Relaxed crystal structures

Zr10AlSb6 (P-31m), relaxed in r2SCAN:
{"group": "P-31m", "cell": {"a": 8.57, "c": 5.857}, "sites": [["Zr", "2c", "1/3", "2/3", 0], ["Zr", "2d", "1/3", "2/3", 0.5], ["Zr", "6k", 0.2632, 0, 0.2646], ["Al", "1a", 0, 0, 0], ["Sb", "6k", 0.6149, 0, 0.2458]]}

Zr10AlSb6O (P-31m), relaxed in r2SCAN:
{"group": "P-31m", "cell": {"a": 8.448, "c": 6.02}, "sites": [["Zr", "2c", "1/3", "2/3", 0], ["Zr", "2d", "1/3", "2/3", 0.5], ["Zr", "6k", 0.2464, 0, 0.2885], ["Al", "1a", 0, 0, 0], ["O", "1b", 0, 0, 0.5], ["Sb", "6k", 0.6028, 0, 0.2427]]}
